Relaxed surfaces of IrPd2Te2Sb (Pnma)

Miller indices refer to the conventional cell with roughly a = 5.7 Å, b = 4.1 Å, c = 21.4 Å. A slab's termination, or an adsorbate's site, needn't be the most stable one. Unless it was free, the lattice is the bulk crystal's, which may come from another functional.

A (001) slab (4 Ir, 8 Pd, 4 Sb and 8 Te atoms), relaxed in r2SCAN with the first 13 atoms held:
24
Lattice="4.0819 0 0 0 5.6343 0 0 0 34.8631" pbc="T T F"
Ir 3.061 2.916 11.898
Te 1.02 4.434 12.861
Te 3.061 1.81 14.344
Pd 1.02 0.193 15.2
Pd 1.02 3.01 15.834
Te 3.061 4.627 16.69
Te 1.02 1.617 18.173
Ir 3.061 0.098 19.135
Pd 3.061 2.894 19.689
Sb 1.02 4.527 20.359
Sb 3.061 1.107 21.688
Pd 1.02 2.741 22.358
Ir 1.02 5.536 22.911
Te 3.061 1.412 7.168
Ir 1.02 2.764 8.316
Pd 1.02 5.601 8.505
Sb 3.061 4.05 9.334
Sb 1.02 1.712 10.686
Pd 3.061 0.097 11.406
Te 3.061 4.016 23.844
Te 1.02 1.012 25.375
Pd 3.061 2.56 26.205
Pd 3.061 5.34 26.58
Te 1.02 3.828 27.631

A (001) slab (8 Ir, 16 Pd, 8 Sb and 16 Te atoms), relaxed in r2SCAN with the first 30 atoms held:
48
Lattice="6.9575 0 0 2.168 6.6112 0 0 0 36.3456" pbc="T T F"
Ir 6.439 0.884 11.952
Ir 4.044 4.19 11.952
Pd 1.745 2.524 12.505
Pd 6.307 5.83 12.505
Sb 4.265 1.83 13.175
Sb 1.87 5.135 13.175
Sb 7.256 1.476 14.504
Sb 4.861 4.782 14.504
Pd 2.818 0.782 15.175
Pd 7.381 4.087 15.175
Ir 5.082 2.421 15.728
Ir 2.687 5.727 15.728
Te 2.655 3.183 16.69
Te 7.218 6.489 16.69
Te 5.977 3.07 18.173
Te 3.582 6.375 18.173
Pd 1.527 2.366 19.029
Pd 6.089 5.672 19.029
Pd 6.203 0.713 19.663
Pd 3.808 4.019 19.663
Te 3.695 1.417 20.52
Te 8.258 4.723 20.52
Te 7.331 1.531 22.002
Te 4.936 4.836 22.002
Ir 2.8 0.769 22.965
Ir 7.363 4.074 22.965
Pd 5.099 2.434 23.518
Pd 2.705 5.74 23.518
Sb 2.579 3.129 24.188
Sb 7.142 6.434 24.188
Te 5.625 5.335 7.252
Pd 5.167 3.055 8.526
Pd 3.315 5.61 8.526
Pd 3.372 0.81 8.851
Pd 7.581 4.605 8.851
Te 5.986 0.556 9.255
Te 2.855 3.329 9.695
Te 1.935 0.073 11.007
Te 6.433 3.468 11.007
Sb 1.937 0.115 25.523
Sb 6.473 3.457 25.523
Pd 6.387 0.846 26.315
Pd 3.984 4.146 26.384
Ir 6.299 5.823 26.588
Ir 1.745 2.524 26.668
Te 4.044 1.608 27.803
Te 8.548 4.995 27.803
Te 7.401 1.581 28.747
